Relaxed structures from a DFT study of interstitial N in Si3N4 (P63/m)

They can include metastable forms, forms that only their symmetry keeps from distorting, and reference structures, such as a clean host or a free molecule. Many lattices were held, and may come from another functional. Learned potentials proposed many of the starting structures, and made any amorphous part.

A supercell with the defect (49 N and 36 Si atoms, net moment 1 μB), relaxed in r2SCAN:
85
Lattice="3.8027 -6.5865 -5.8122 3.8027 6.5865 -5.8122 7.6055 0 5.8122" pbc="T T T"
N 6.226 -1.934 -9.419
N 6.563 2.2 -9.448
N 8.639 -2.059 -8.003
Si 5.358 -1.418 -8.005
Si 10.086 -1.118 -8.006
Si 7.388 2.657 -7.998
N 7.107 -3.773 -6.532
Si 7.783 -2.236 -6.537
N 6.235 -1.546 -6.541
N 10.042 -0.186 -6.541
Si 5.158 1.169 -6.533
Si 9.821 1.533 -6.548
N 6.583 2.154 -6.541
N 5.103 -4.722 -5.064
Si 3.587 -3.913 -5.085
N 3.812 -2.194 -5.101
N 11.436 -2.176 -5.081
N 8.642 -2.059 -5.073
Si 13.025 -1.495 -5.079
Si 5.362 -1.437 -5.072
Si 10.083 -1.111 -5.073
N 12.824 0.223 -5.099
N 8.968 1.957 -5.093
Si 7.383 2.663 -5.089
N 7.599 4.377 -5.091
Si 6.191 5.39 -5.087
N 5.129 0.27 -5.038
N 4.809 4.349 -5.043
Si 6.019 -5.081 -3.655
N 7.624 -4.402 -3.701
Si 7.823 -2.677 -3.669
N 6.218 -2.018 -3.675
Si 12.766 1.192 -3.66
N 11.387 2.204 -3.689
N 6.267 6.379 -3.658
N 10.368 -4.354 -3.643
N 2.4 -0.234 -3.624
N 10.032 -0.185 -3.618
Si 5.181 1.179 -3.59
Si 9.812 1.528 -3.636
N 6.581 2.201 -3.619
Si 3.994 3.915 -3.585
N 10.025 4.559 -3.615
N 3.784 2.197 -3.514
N 5.179 -4.633 -2.195
Si 11.19 -3.901 -2.182
N 3.799 -2.212 -2.18
N 8.615 -2.167 -2.202
N 11.416 -2.183 -2.169
Si 5.407 -1.588 -2.201
Si 2.385 -1.203 -2.178
Si 10.023 -1.148 -2.179
N 5.372 0.137 -2.206
N 12.727 0.28 -2.215
N 8.984 1.967 -2.179
Si 7.419 2.694 -2.185
N 12.418 4.344 -2.194
N 7.631 4.401 -2.168
Si 9.224 5.07 -2.174
N 7.613 -4.393 -0.76
Si 8.996 -5.425 -0.742
N 10.369 -4.375 -0.73
Si 7.828 -2.683 -0.744
N 6.221 -2.036 -0.733
N 2.191 -0.324 -0.729
N 9.984 -0.207 -0.722
Si 5.435 0.98 -0.718
Si 2.119 1.432 -0.724
Si 9.81 1.516 -0.719
N 3.86 1.62 -0.698
N 6.632 2.191 -0.721
N 11.386 2.203 -0.709
Si 11.618 3.908 -0.714
N 10.051 4.637 -0.715
N 8.617 -2.172 0.716
Si 5.406 -1.591 0.738
Si 10.025 -1.162 0.725
N 8.99 1.967 0.744
Si 7.422 2.701 0.743
N 5.395 0.13 0.764
Si 7.812 -2.69 2.166
Si 5.214 1.148 2.163
Si 9.803 1.487 2.204
N 5.243 0.209 3.621
N 8.899 1.867 3.615

A supercell with the defect (49 N and 36 Si atoms, net moment 1 μB), relaxed in HSE06:
85
Lattice="3.8027 -6.5865 -5.8122 3.8027 6.5865 -5.8122 7.6055 0 5.8122" pbc="T T T"
N 10.067 -0.204 -9.471
N 6.225 -1.936 -9.42
N 6.563 2.198 -9.45
N 8.639 -2.057 -8.004
Si 5.357 -1.42 -8.006
Si 10.086 -1.116 -8.008
Si 7.387 2.659 -7.999
N 7.115 -3.777 -6.529
Si 7.784 -2.236 -6.537
N 6.233 -1.553 -6.542
N 10.039 -0.184 -6.542
Si 5.158 1.168 -6.533
Si 9.821 1.537 -6.547
N 6.583 2.155 -6.542
N 5.105 -4.717 -5.064
Si 3.586 -3.913 -5.086
N 3.811 -2.194 -5.101
N 11.435 -2.177 -5.082
N 8.643 -2.058 -5.072
Si 13.024 -1.498 -5.08
Si 5.362 -1.439 -5.072
Si 10.083 -1.11 -5.074
N 12.823 0.221 -5.098
N 8.968 1.961 -5.092
Si 7.382 2.665 -5.09
N 7.598 4.378 -5.091
Si 6.19 5.392 -5.087
N 5.133 0.268 -5.039
N 4.808 4.351 -5.043
Si 6.019 -5.077 -3.655
N 7.625 -4.401 -3.701
Si 7.825 -2.677 -3.669
N 6.22 -2.018 -3.676
Si 12.766 1.19 -3.66
N 11.388 2.204 -3.69
N 10.369 -4.359 -3.644
N 2.4 -0.233 -3.625
N 10.031 -0.184 -3.619
Si 5.181 1.177 -3.59
Si 9.813 1.53 -3.635
N 6.582 2.2 -3.62
Si 3.994 3.915 -3.585
N 10.025 4.558 -3.616
N 3.786 2.197 -3.512
N 5.179 -4.628 -2.194
Si 11.19 -3.902 -2.183
N 3.798 -2.212 -2.181
N 8.616 -2.167 -2.201
N 11.414 -2.183 -2.17
Si 5.407 -1.59 -2.202
Si 2.385 -1.202 -2.178
Si 10.024 -1.147 -2.179
N 5.369 0.135 -2.206
N 12.731 0.278 -2.214
N 8.985 1.969 -2.178
Si 7.418 2.694 -2.185
N 7.629 4.401 -2.168
Si 9.222 5.068 -2.175
N 7.613 -4.393 -0.76
Si 8.994 -5.427 -0.742
N 10.37 -4.378 -0.731
Si 7.83 -2.684 -0.743
N 6.222 -2.035 -0.734
N 2.189 -0.323 -0.73
N 9.985 -0.206 -0.723
Si 5.433 0.977 -0.717
Si 2.12 1.432 -0.724
Si 9.811 1.518 -0.718
N 3.858 1.624 -0.695
N 6.633 2.186 -0.722
N 11.387 2.203 -0.708
Si 11.618 3.907 -0.713
N 10.049 4.635 -0.717
N 8.618 -2.172 0.717
Si 5.406 -1.593 0.738
Si 10.026 -1.161 0.725
N 8.991 1.969 0.745
Si 7.421 2.699 0.742
N 5.393 0.128 0.765
Si 7.813 -2.69 2.167
Si 5.213 1.146 2.164
Si 9.804 1.49 2.205
N 8.615 -2.241 3.619
N 5.239 0.208 3.622
N 8.902 1.872 3.616

A supercell with the defect (49 N and 36 Si atoms, net moment 1 μB), relaxed in PBEsol:
85
Lattice="3.8027 -6.5865 -5.8122 3.8027 6.5865 -5.8122 7.6055 0 5.8122" pbc="T T T"
N 10.081 -0.19 -9.473
N 6.237 -1.945 -9.418
N 6.547 2.198 -9.449
N 8.659 -2.055 -8.006
Si 5.367 -1.431 -8.005
Si 10.101 -1.102 -8.008
Si 7.371 2.659 -7.998
N 7.109 -3.768 -6.533
Si 7.803 -2.231 -6.538
N 6.254 -1.53 -6.541
N 10.046 -0.171 -6.542
Si 5.148 1.152 -6.533
Si 9.813 1.551 -6.548
N 6.569 2.147 -6.541
N 5.091 -4.716 -5.064
Si 3.57 -3.911 -5.085
N 3.816 -2.195 -5.103
N 11.44 -2.175 -5.081
N 8.661 -2.055 -5.07
Si 13.035 -1.51 -5.079
Si 5.371 -1.45 -5.071
Si 10.098 -1.096 -5.072
N 12.82 0.208 -5.1
N 8.955 1.968 -5.093
Si 7.364 2.666 -5.089
N 7.597 4.378 -5.092
Si 6.196 5.401 -5.085
N 5.116 0.258 -5.035
N 4.824 4.343 -5.04
Si 6.013 -5.063 -3.656
N 7.624 -4.401 -3.705
Si 7.842 -2.679 -3.671
N 6.228 -2.033 -3.676
Si 12.754 1.179 -3.664
N 11.385 2.204 -3.698
N 10.35 -4.351 -3.644
N 2.407 -0.223 -3.623
N 10.039 -0.17 -3.617
Si 5.168 1.167 -3.586
Si 9.804 1.544 -3.637
N 6.564 2.2 -3.619
Si 4.009 3.909 -3.58
N 10.033 4.545 -3.615
N 3.781 2.196 -3.503
N 5.169 -4.62 -2.196
Si 11.173 -3.899 -2.182
N 3.798 -2.212 -2.179
N 8.63 -2.162 -2.203
N 11.418 -2.184 -2.166
Si 5.413 -1.607 -2.202
Si 2.392 -1.194 -2.178
Si 10.035 -1.135 -2.178
N 5.371 0.122 -2.205
N 12.713 0.267 -2.217
N 8.973 1.977 -2.178
Si 7.403 2.698 -2.186
N 7.634 4.403 -2.167
Si 9.232 5.056 -2.174
N 7.612 -4.393 -0.765
Si 8.985 -5.438 -0.743
N 10.352 -4.374 -0.73
Si 7.847 -2.685 -0.745
N 6.23 -2.05 -0.733
N 2.174 -0.317 -0.729
N 9.989 -0.194 -0.722
Si 5.431 0.969 -0.716
Si 2.108 1.438 -0.724
Si 9.804 1.53 -0.718
N 3.855 1.621 -0.693
N 6.617 2.195 -0.721
N 11.386 2.202 -0.708
Si 11.636 3.904 -0.713
N 10.063 4.628 -0.716
N 8.633 -2.167 0.715
Si 5.411 -1.609 0.737
Si 10.039 -1.149 0.724
N 8.981 1.977 0.745
Si 7.407 2.705 0.743
N 5.397 0.116 0.766
Si 7.829 -2.693 2.163
Si 5.203 1.136 2.162
Si 9.796 1.5 2.205
N 8.631 -2.248 3.616
N 5.24 0.196 3.62
N 8.886 1.872 3.615

A supercell with the defect (49 N and 36 Si atoms, net moment 1 μB), relaxed in RPBE:
85
Lattice="3.8027 -6.5865 -5.8122 3.8027 6.5865 -5.8122 7.6055 0 5.8122" pbc="T T T"
N 10.078 -0.194 -9.472
N 6.24 -1.938 -9.417
N 6.549 2.198 -9.448
N 8.658 -2.058 -8.006
Si 5.369 -1.425 -8.004
Si 10.099 -1.105 -8.008
Si 7.372 2.659 -7.998
N 7.102 -3.768 -6.532
Si 7.803 -2.232 -6.537
N 6.26 -1.518 -6.541
N 10.043 -0.174 -6.542
Si 5.148 1.155 -6.532
Si 9.812 1.547 -6.548
N 6.572 2.146 -6.541
N 5.087 -4.725 -5.063
Si 3.572 -3.912 -5.085
N 3.818 -2.195 -5.104
N 11.442 -2.174 -5.08
N 8.66 -2.058 -5.07
Si 13.037 -1.506 -5.078
Si 5.373 -1.446 -5.072
Si 10.096 -1.098 -5.072
N 12.826 0.212 -5.1
N 8.953 1.961 -5.093
Si 7.366 2.666 -5.09
N 7.598 4.381 -5.095
Si 6.193 5.4 -5.086
N 5.116 0.261 -5.034
N 4.822 4.342 -5.04
Si 6.012 -5.068 -3.656
N 7.623 -4.403 -3.703
Si 7.84 -2.68 -3.67
N 6.229 -2.031 -3.677
Si 12.756 1.182 -3.664
N 11.383 2.204 -3.699
N 10.352 -4.348 -3.644
N 2.403 -0.225 -3.623
N 10.034 -0.174 -3.617
Si 5.171 1.169 -3.585
Si 9.802 1.539 -3.637
N 6.567 2.201 -3.619
Si 4.008 3.909 -3.58
N 10.033 4.548 -3.615
N 3.78 2.195 -3.504
N 5.166 -4.628 -2.196
Si 11.175 -3.899 -2.182
N 3.799 -2.21 -2.179
N 8.626 -2.159 -2.203
N 11.422 -2.183 -2.165
Si 5.415 -1.603 -2.202
Si 2.389 -1.195 -2.179
Si 10.034 -1.137 -2.178
N 5.384 0.125 -2.206
N 12.714 0.271 -2.217
N 8.971 1.97 -2.178
Si 7.404 2.698 -2.186
N 7.636 4.403 -2.167
Si 9.234 5.06 -2.174
N 7.611 -4.394 -0.765
Si 8.989 -5.436 -0.744
N 10.354 -4.373 -0.73
Si 7.845 -2.684 -0.745
N 6.229 -2.049 -0.733
N 2.164 -0.32 -0.729
N 9.984 -0.197 -0.722
Si 5.435 0.97 -0.717
Si 2.105 1.435 -0.724
Si 9.802 1.527 -0.718
N 3.853 1.614 -0.693
N 6.615 2.201 -0.721
N 11.383 2.202 -0.708
Si 11.633 3.905 -0.713
N 10.065 4.634 -0.715
N 8.628 -2.164 0.715
Si 5.412 -1.605 0.737
Si 10.037 -1.152 0.724
N 8.978 1.971 0.745
Si 7.408 2.705 0.743
N 5.411 0.119 0.767
Si 7.826 -2.692 2.162
Si 5.207 1.138 2.162
Si 9.794 1.496 2.205
N 8.628 -2.248 3.616
N 5.248 0.199 3.62
N 8.882 1.864 3.614
